Relaxed point defects in HgZnMg34Se36 (P-3m1)

Each is one defect in a periodic cell, named by the atoms that it adds and removes. Nearby atoms may have rearranged, and its site needn't be the most stable one. Unless it was free, the lattice is the bulk crystal's, which may come from another functional.

Se in place of one Zn atom (Hg3Mg102Se109Zn2, charge +2), relaxed in r2SCAN+rVV10:
216
Lattice="11.5162 0 -12.8 -5.7581 9.9733 -12.8 5.7581 9.9733 12.8" pbc="T T T"
Mg 5.756 9.972 -22.53
Se 5.759 7.784 -20.755
Se 3.863 11.068 -20.754
Se 7.655 11.068 -20.752
Mg 7.705 6.602 -19.2
Mg 1.867 9.973 -19.201
Se 5.759 9.974 -19.2
Mg 7.705 13.343 -19.2
Se 3.862 8.878 -17.647
Se 7.655 8.879 -17.646
Se 5.758 12.162 -17.646
Mg 9.597 3.331 -16.018
Mg 3.85 6.555 -15.98
Mg 7.667 6.556 -15.98
Mg -1.912 9.971 -16.018
Mg 1.846 10.029 -15.98
Mg 9.676 10.031 -15.979
Mg 3.752 13.335 -15.979
Mg 7.766 13.334 -15.979
Mg 9.592 16.618 -16.017
Mg 5.761 9.974 -15.869
Se 5.759 7.685 -14.452
Se 3.778 11.117 -14.452
Se 7.742 11.117 -14.454
Se 7.675 4.411 -14.38
Se 1.95 7.774 -14.444
Se 9.568 7.774 -14.445
Se -0.017 11.094 -14.38
Se 5.758 14.371 -14.445
Se 9.618 14.415 -14.379
Mg 9.596 3.326 -12.805
Mg 3.832 6.635 -12.79
Mg 7.68 6.646 -12.795
Mg -1.916 9.972 -12.806
Mg 1.917 9.973 -12.795
Mg 9.613 9.974 -12.791
Mg 3.831 13.309 -12.791
Mg 7.68 13.3 -12.796
Mg 9.595 16.62 -12.805
Hg 5.76 9.972 -12.736
Se 7.707 2.199 -11.155
Se 1.927 5.538 -11.208
Se 5.764 5.543 -11.195
Se 9.6 5.562 -11.221
Se 0.018 8.852 -11.221
Se 11.515 8.873 -11.208
Se -1.949 12.172 -11.156
Se 1.919 12.184 -11.194
Se 9.592 12.192 -11.195
Se 3.833 15.509 -11.209
Se 7.658 15.505 -11.221
Se 11.517 15.548 -11.155
Se 11.517 2.287 -11.148
Se -3.777 8.829 -11.148
Se 3.775 8.823 -11.146
Se 7.747 8.831 -11.148
Se 5.754 12.266 -11.149
Se 9.533 18.803 -11.147
Mg 5.753 3.325 -9.604
Mg 9.608 3.416 -9.62
Mg 0.022 6.635 -9.606
Mg 3.84 6.627 -9.579
Mg 7.679 6.641 -9.583
Mg 11.518 6.674 -9.606
Mg -1.845 9.916 -9.62
Mg 1.912 9.975 -9.582
Mg 5.758 9.972 -9.572
Mg 9.615 9.985 -9.58
Mg 0.004 13.301 -9.604
Mg 3.82 13.306 -9.58
Mg 7.684 13.302 -9.583
Mg 11.518 13.293 -9.604
Mg 5.735 16.609 -9.607
Mg 9.51 16.585 -9.621
Se 5.768 1.109 -8.003
Se 0.002 4.44 -7.991
Se 3.841 4.43 -7.998
Se 7.681 4.422 -8.004
Se 11.515 4.447 -7.987
Se -1.906 7.75 -7.986
Se 1.915 7.754 -7.992
Se 5.76 7.77 -7.976
Se 9.602 7.753 -7.993
Se 13.429 7.754 -7.99
Se -0.011 11.084 -8.003
Se 3.85 11.072 -7.974
Se 7.665 11.076 -7.978
Se 11.518 11.084 -7.998
Se -1.922 14.395 -8.002
Se 1.917 14.405 -7.998
Se 5.758 14.411 -7.993
Se 9.604 14.415 -8.004
Se 13.43 14.413 -8.002
Se 3.844 17.725 -7.992
Se 7.663 17.721 -7.988
Mg 1.913 3.312 -6.402
Mg 5.741 3.333 -6.396
Mg 9.57 3.37 -6.4
Mg 0.018 6.639 -6.404
Mg 3.846 6.662 -6.398
Mg 7.668 6.667 -6.399
Mg 11.516 6.668 -6.404
Mg -1.865 9.973 -6.399
Mg 1.941 9.972 -6.398
Zn 5.759 9.973 -6.391
Mg 9.583 9.972 -6.4
Mg 13.45 9.973 -6.4
Mg 0.018 13.308 -6.395
Mg 3.847 13.286 -6.399
Mg 7.668 13.28 -6.4
Mg 11.518 13.278 -6.396
Mg 1.913 16.634 -6.401
Mg 5.741 16.611 -6.405
Mg 9.57 16.577 -6.4
Se 3.844 2.219 -4.808
Se 7.664 2.223 -4.814
Se 1.917 5.542 -4.802
Se 5.758 5.533 -4.809
Se 9.604 5.533 -4.798
Se 13.43 5.532 -4.796
Se -1.922 5.55 -4.796
Se -0.009 8.864 -4.797
Se 3.85 8.875 -4.822
Se 7.664 8.87 -4.825
Se 11.516 8.862 -4.803
Se -1.903 12.199 -4.812
Se 1.915 12.194 -4.809
Se 5.762 12.175 -4.826
Se 9.604 12.192 -4.81
Se 13.432 12.192 -4.807
Se 0.001 15.509 -4.807
Se 3.842 15.515 -4.802
Se 7.681 15.524 -4.799
Se 11.518 15.499 -4.813
Se 5.769 18.836 -4.797
Mg 1.919 3.345 -3.221
Mg 5.737 3.337 -3.194
Mg 0.006 6.648 -3.196
Mg 3.826 6.643 -3.217
Mg 7.678 6.644 -3.213
Mg 11.516 6.653 -3.196
Mg 1.917 9.975 -3.212
Mg 5.76 9.974 -3.206
Mg 9.608 9.965 -3.218
Mg 13.418 9.961 -3.221
Mg 0.024 13.31 -3.194
Mg 3.842 13.312 -3.217
Mg 7.682 13.301 -3.214
Mg 11.516 13.272 -3.195
Mg 1.939 16.614 -3.221
Mg 5.756 16.619 -3.197
Se 1.983 1.15 -1.654
Se 5.755 7.689 -1.653
Se 3.784 11.119 -1.652
Se 7.738 11.112 -1.655
Se 15.287 11.115 -1.652
Se 0.005 17.654 -1.652
Se -0.005 4.43 -1.606
Se 3.832 4.435 -1.592
Se 7.658 4.439 -1.584
Se 1.921 7.764 -1.608
Se 9.59 7.754 -1.61
Se 13.441 7.754 -1.605
Se 0.018 11.095 -1.583
Se 11.518 11.073 -1.593
Se 1.926 14.411 -1.592
Se 5.764 14.401 -1.61
Se 9.601 14.385 -1.584
Se 3.84 17.736 -1.606
Mg 1.927 3.337 -0.01
Mg 5.747 3.332 0.014
Mg 11.504 6.643 -0.015
Mg 0.002 6.662 -0.014
Mg 3.842 6.652 -0.004
Mg 7.675 6.652 0.004
Mg 1.925 9.973 0.005
Hg 5.759 9.973 -0.001
Mg 9.592 9.973 -0.006
Mg 13.421 9.973 -0.01
Mg 0.013 13.304 0.014
Mg 3.842 13.294 -0.004
Mg 7.675 13.294 0.003
Mg 11.515 13.284 0.014
Mg 1.928 16.61 -0.009
Mg 5.77 16.614 -0.014
Se 5.753 5.544 1.609
Se 1.916 5.561 1.584
Se 11.5 8.851 1.583
Se 1.927 12.192 1.609
Se 9.596 12.182 1.607
Se 3.859 15.507 1.584
Se 3.779 8.834 1.654
Se 7.733 8.827 1.651
Se 5.763 12.257 1.652
Mg 1.909 3.418 3.179
Mg 3.835 6.646 3.213
Mg 7.676 6.635 3.216
Mg 13.358 9.916 3.178
Mg 1.909 9.981 3.217
Mg 5.758 9.972 3.204
Mg 9.6 9.971 3.211
Mg 3.839 13.302 3.212
Mg 7.691 13.303 3.216
Mg 2.006 16.584 3.179
Se 5.756 7.771 4.825
Se 3.853 11.076 4.824
Se 7.667 11.072 4.821
Mg 3.85 6.666 6.399
Zn 5.758 9.974 6.386
Mg 9.577 9.974 6.397
Mg 3.849 13.279 6.398
Se 3.853 8.87 7.977
Se 7.667 8.874 7.973
Se 5.757 12.176 7.975
Mg 5.76 9.973 9.57
Hg 5.757 9.974 12.736

One Se vacancy (Hg3Mg102Se107Zn3, charge +2), relaxed in r2SCAN+rVV10:
215
Lattice="11.5162 0 -12.8 -5.7581 9.9733 -12.8 5.7581 9.9733 12.8" pbc="T T T"
Mg 5.758 9.97 -22.384
Se 5.763 7.769 -20.764
Se 3.855 11.062 -20.757
Se 7.656 11.076 -20.765
Mg 7.681 6.663 -19.199
Mg 1.93 9.968 -19.186
Zn 5.756 9.97 -19.202
Mg 7.676 13.29 -19.19
Se 3.864 8.867 -17.599
Se 7.666 8.875 -17.606
Se 5.773 12.171 -17.597
Mg 9.626 3.309 -16.031
Mg 3.816 6.639 -16.005
Mg 7.704 6.645 -16.04
Mg -1.903 9.968 -16.006
Mg 1.894 9.968 -16.013
Mg 5.758 9.975 -16.02
Mg 9.611 9.968 -16.041
Mg 3.832 13.325 -16.013
Mg 7.684 13.326 -16.005
Mg 9.589 16.613 -16.009
Se 7.683 4.362 -14.452
Se 3.767 11.125 -14.459
Se 5.804 7.695 -14.364
Se 1.939 7.765 -14.387
Se 0 11.085 -14.388
Se 7.755 11.079 -14.373
Se 5.76 14.39 -14.392
Se 9.603 14.394 -14.387
Se 9.555 7.784 -14.315
Mg 7.681 6.405 -12.923
Mg 9.809 10.098 -12.926
Mg 9.6 3.296 -12.801
Mg 0.003 6.649 -12.794
Mg 3.821 6.629 -12.795
Hg -5.749 9.965 -12.791
Mg -1.907 9.978 -12.793
Mg 1.903 9.989 -12.799
Hg 5.701 10.006 -12.823
Mg 3.82 13.307 -12.802
Mg 7.688 13.327 -12.8
Mg 5.76 16.623 -12.797
Mg 9.597 16.616 -12.794
Se 7.683 2.216 -11.187
Se 1.936 5.549 -11.191
Se 5.803 5.592 -11.192
Se 9.546 5.598 -11.193
Se 0.02 8.866 -11.191
Se 11.441 8.884 -11.196
Se 9.58 12.13 -11.196
Se -1.928 12.191 -11.183
Se 1.925 12.188 -11.183
Se 3.851 15.498 -11.198
Se 7.68 15.498 -11.192
Se 11.516 15.509 -11.185
Se 11.509 2.304 -11.136
Se -3.774 8.831 -11.139
Se 3.84 8.843 -11.13
Se 5.78 12.199 -11.139
Se 9.541 18.799 -11.136
Mg 5.757 3.291 -9.583
Mg 9.588 3.306 -9.562
Mg 0.002 6.65 -9.59
Mg 3.832 6.627 -9.569
Mg 11.524 6.646 -9.587
Mg -1.906 9.983 -9.575
Mg 1.875 9.995 -9.566
Mg -0.012 13.308 -9.592
Mg 3.798 13.328 -9.568
Mg 7.699 13.316 -9.573
Mg 11.546 13.318 -9.585
Mg 5.76 16.624 -9.593
Mg 9.596 16.608 -9.572
Mg 7.672 6.421 -9.466
Mg 9.793 10.095 -9.47
Mg 5.557 10.092 -9.428
Se 9.552 7.783 -8.079
Se 7.673 11.029 -8.06
Se 5.761 1.099 -7.987
Se 0.01 4.445 -7.982
Se 3.854 4.434 -7.997
Se 11.501 4.445 -7.986
Se -1.907 7.76 -7.982
Se 1.925 7.763 -7.991
Se 5.8 7.793 -8.049
Se 13.416 7.763 -7.991
Se -0.012 11.091 -7.981
Se -1.926 14.409 -7.987
Se 1.907 14.414 -7.989
Se 5.76 14.398 -7.998
Se 9.608 14.396 -7.994
Se 13.447 14.412 -7.982
Se 3.845 17.721 -7.989
Se 7.676 17.719 -7.98
Se 7.678 4.369 -7.936
Se 3.788 11.112 -7.905
Se 11.571 11.116 -7.939
Mg 1.917 3.31 -6.393
Mg 5.738 3.299 -6.369
Mg 9.625 3.291 -6.369
Mg 0.001 6.646 -6.395
Mg 3.841 6.649 -6.4
Mg 11.52 6.649 -6.401
Mg 7.667 6.664 -6.366
Mg -1.936 9.978 -6.4
Mg 1.893 9.966 -6.374
Mg 9.58 9.97 -6.371
Mg 13.482 9.966 -6.374
Mg -0.002 13.305 -6.39
Mg 3.836 13.331 -6.373
Mg 7.673 13.296 -6.404
Mg 11.531 13.33 -6.374
Mg 1.914 16.64 -6.395
Mg 5.76 16.626 -6.397
Mg 9.605 16.636 -6.39
Zn 5.753 9.977 -6.311
Se 3.844 2.218 -4.797
Se 7.672 2.215 -4.792
Se -1.908 5.548 -4.784
Se 1.922 5.542 -4.797
Se 5.756 5.541 -4.814
Se 13.435 5.545 -4.796
Se 9.601 5.555 -4.809
Se -0.005 8.852 -4.78
Se 3.862 8.863 -4.831
Se 7.664 8.873 -4.825
Se 11.508 8.857 -4.812
Se -1.922 12.193 -4.784
Se 1.918 12.202 -4.802
Se 5.769 12.174 -4.834
Se 9.596 12.19 -4.822
Se 13.439 12.189 -4.802
Se 0.002 15.513 -4.805
Se 3.847 15.521 -4.793
Se 7.677 15.513 -4.799
Se 11.517 15.524 -4.779
Se 5.761 18.835 -4.793
Mg 1.927 3.338 -3.207
Mg 5.756 3.322 -3.188
Mg 0.01 6.641 -3.187
Mg 3.834 6.629 -3.208
Mg 7.685 6.63 -3.199
Mg 11.518 6.652 -3.194
Mg 1.942 9.964 -3.227
Mg 5.769 9.978 -3.177
Mg 9.619 9.967 -3.202
Mg 13.427 9.962 -3.208
Mg 0.016 13.335 -3.214
Mg 3.838 13.32 -3.205
Mg 7.688 13.312 -3.213
Mg 11.498 13.271 -3.212
Mg 1.937 16.619 -3.208
Mg 5.763 16.625 -3.19
Se 0.066 11.116 -1.652
Se 3.798 11.12 -1.65
Se 7.751 11.12 -1.65
Se 1.978 1.145 -1.64
Se -0.011 4.433 -1.588
Se 3.836 4.438 -1.592
Se 7.674 4.431 -1.595
Se 5.756 7.691 -1.645
Se 1.918 7.77 -1.594
Se 9.59 7.753 -1.603
Se 13.441 7.751 -1.599
Se 11.52 11.068 -1.599
Se 15.303 11.102 -1.642
Se 1.934 14.415 -1.591
Se 5.772 14.401 -1.604
Se 9.616 14.409 -1.59
Se 0.005 17.651 -1.642
Se 3.843 17.738 -1.594
Mg 1.925 3.332 0.008
Mg 5.748 3.329 0.009
Mg 0.009 6.646 0.002
Mg 3.833 6.641 0.007
Mg 7.681 6.638 0.006
Mg 1.944 9.986 -0.001
Hg 5.77 9.972 0.017
Mg 9.61 9.966 0.005
Mg 13.433 9.958 0.008
Mg 0.034 13.322 -0.004
Mg 3.852 13.314 0.007
Mg 7.687 13.307 0.003
Mg 11.516 13.262 -0.004
Mg 1.934 16.618 0.006
Se 1.902 5.551 1.606
Se 5.754 5.551 1.611
Se 11.519 8.86 1.604
Se 1.925 12.188 1.61
Se 9.602 12.197 1.608
Se 3.847 15.518 1.61
Se 3.758 8.829 1.658
Se 7.744 8.827 1.657
Se 5.768 12.263 1.655
Mg 1.928 3.339 3.227
Mg 3.832 6.635 3.225
Mg 7.679 6.634 3.224
Mg 1.933 9.994 3.236
Mg 5.762 9.976 3.217
Mg 9.617 9.973 3.226
Mg 13.421 9.963 3.227
Mg 3.843 13.314 3.225
Mg 7.692 13.307 3.226
Mg 1.932 16.609 3.226
Se 5.755 7.779 4.827
Se 3.866 11.077 4.831
Se 7.674 11.073 4.825
Mg 3.845 6.66 6.407
Zn 5.772 9.966 6.403
Mg 9.585 9.968 6.408
Mg 3.855 13.285 6.405
Se 3.858 8.87 7.988
Se 7.668 8.873 7.982
Se 5.767 12.169 7.981
Mg 5.769 9.965 9.603
